Relaxed structures: In0.8125Al0.1875As/In0.6875Al0.3125As0.9375Sb0.0625 on In0.875Al0.125As(001)

Each layer is strained to the substrate's lattice, and an alloy is one quasirandom cell.

Bulk In0.8125Al0.1875As, strained in its (001) plane (In0.8125Al0.1875As), relaxed in r2SCAN+rVV10:
{"group": "C2", "cell": {"a": 12.068, "b": 12.068, "c": 11.938, "beta": 90.0}, "sites": [["Al", "2a", 0, 0.7458, 0], ["Al", "4c", 0, 0.5021, 0.2475], ["As", "4c", 0.113, 0.625, 0.8751], ["As", "4c", 0.1191, 0.619, 0.3673], ["As", "4c", 0.1193, 0.381, 0.1325], ["As", "4c", 0.1197, 0.3818, 0.635], ["As", "4c", 0.12, 0.8683, 0.1151], ["As", "4c", 0.1253, 0.1255, 0.8774], ["As", "4c", 0.1256, 0.8745, 0.6227], ["As", "4c", 0.1259, 0.1251, 0.3749], ["In", "2a", 0, 0.2547, 0], ["In", "2b", 0, 0.2548, 0.5], ["In", "2b", 0, 0.7455, 0.5], ["In", "4c", 0.0005, 0.9975, 0.2475], ["In", "4c", 0.2456, 0.5002, 0.5005], ["In", "4c", 0.2457, 0.4999, 0.9997], ["In", "4c", 0.2478, 0.7497, 0.7522], ["In", "4c", 0.248, 0.7503, 0.2475]]}

Bulk In0.6875Al0.3125As0.9375Sb0.0625, strained in its (001) plane (5 Al, 15 As, 11 In and 1 Sb atoms), relaxed in r2SCAN+rVV10:
32
Lattice="8.5334 0 0 0 8.5334 0 0 0 11.8387" pbc="T T T"
In 0.074 8.513 0.584
Al 4.19 8.517 0.563
In 4.279 4.288 0.655
In 8.519 4.289 0.661
As 2.236 0.003 2.074
Sb 6.31 8.523 2.112
As 2.122 4.266 2.188
As 6.411 4.271 2.219
In 2.129 2.101 3.697
In 2.128 6.434 3.687
In 6.414 2.18 3.795
In 6.415 6.348 3.786
As 4.255 6.386 5.231
As 0.026 2.036 5.33
As 4.246 2.146 5.263
As 0.015 6.497 5.301
In 4.287 8.516 6.748
Al 8.519 8.516 6.743
In 4.272 4.283 6.772
In 8.527 4.282 6.767
As 2.034 8.431 8.144
As 6.5 -0.001 8.23
As 6.388 4.266 8.344
As 2.142 4.369 8.262
In 2.133 2.111 9.592
Al 6.396 2.101 9.615
Al 2.126 6.423 9.593
Al 6.398 6.432 9.61
As 0.007 6.383 10.892
As 4.248 6.493 10.948
As 4.349 2.044 11.035
As 8.44 2.152 10.979

A superlattice of the two layers (11 Al, 46 As, 37 In and 2 Sb atoms), relaxed in r2SCAN:
96
Lattice="8.5334 0 0 0 8.5334 0 0 0 35.6727" pbc="T T T"
In 0.007 4.284 0.768
Al 4.266 4.285 0.801
In 4.287 8.517 0.781
In 8.514 8.517 0.813
As 2.233 4.267 2.178
As 6.309 4.371 2.223
As 2.153 0.002 2.286
As 6.38 8.43 2.367
In 2.178 2.17 3.744
In 6.365 2.173 3.722
In 2.172 6.365 3.746
Al 6.366 6.359 3.728
As 8.431 6.384 5.101
As -0.001 2.138 5.191
As 4.375 6.293 5.221
As 4.277 2.233 5.313
Al 4.287 4.283 6.678
In 8.518 4.285 6.675
In 4.286 8.509 6.68
In 8.514 8.507 6.676
As 2.237 4.278 8.069
As 6.299 4.266 8.098
As 6.392 0 8.222
As 2.141 8.525 8.192
In 2.173 2.177 9.679
In 6.364 2.174 9.682
In 2.171 6.359 9.673
In 6.362 6.358 9.675
As 8.53 6.375 11.137
As 8.523 2.155 11.166
As 4.281 2.237 11.281
As 4.269 6.296 11.253
Al 4.289 4.285 12.677
In 8.498 4.282 12.704
In 4.283 8.518 12.672
In 8.504 8.515 12.653
As 2.246 4.27 14.04
As 2.124 0.001 14.138
As 6.271 4.367 14.177
As 6.394 8.432 14.233
In 6.349 2.141 15.635
In 2.173 2.17 15.599
In 2.167 6.368 15.604
Al 6.351 6.392 15.633
As 8.44 6.353 16.97
As 0.013 2.178 17.059
As 4.343 6.469 17.119
As 4.24 2.067 17.209
In 0.072 8.51 18.473
Al 4.176 8.517 18.517
In 8.514 4.289 18.604
In 4.274 4.291 18.664
Sb 6.32 0.01 20.028
As 2.214 8.513 20.003
As 2.101 4.28 20.151
As 6.424 4.257 20.182
In 2.121 2.092 21.621
In 2.12 6.438 21.641
In 6.423 2.17 21.745
In 6.424 6.362 21.705
As 4.24 2.142 23.185
As 4.264 6.391 23.153
As 0.008 6.503 23.238
As 0.034 2.033 23.268
In 4.274 4.284 24.689
In 8.527 4.284 24.69
In 4.288 8.517 24.67
Al 8.52 8.517 24.67
As 6.502 0.001 26.142
As 2.035 8.431 26.057
As 2.142 4.371 26.179
As 6.39 4.266 26.262
In 2.129 2.107 27.499
Al 6.403 2.097 27.522
Al 2.124 6.428 27.5
Al 6.405 6.437 27.517
As 0.01 6.397 28.805
As 4.25 6.504 28.834
As 4.353 2.035 28.921
As 8.44 2.139 28.893
In 4.283 4.288 30.344
Al 4.192 8.518 30.292
In 8.518 4.29 30.387
In 0.072 8.513 30.364
As 2.263 0.01 31.828
As 2.146 4.259 31.874
As 6.391 4.28 31.909
Sb 6.284 8.515 31.874
In 2.187 2.134 33.426
In 2.185 6.402 33.389
In 6.37 2.212 33.5
In 6.368 6.317 33.522
As 0.018 2.123 34.946
As 0.041 6.411 34.916
As 4.238 6.285 35.04
As 4.267 2.247 35.07
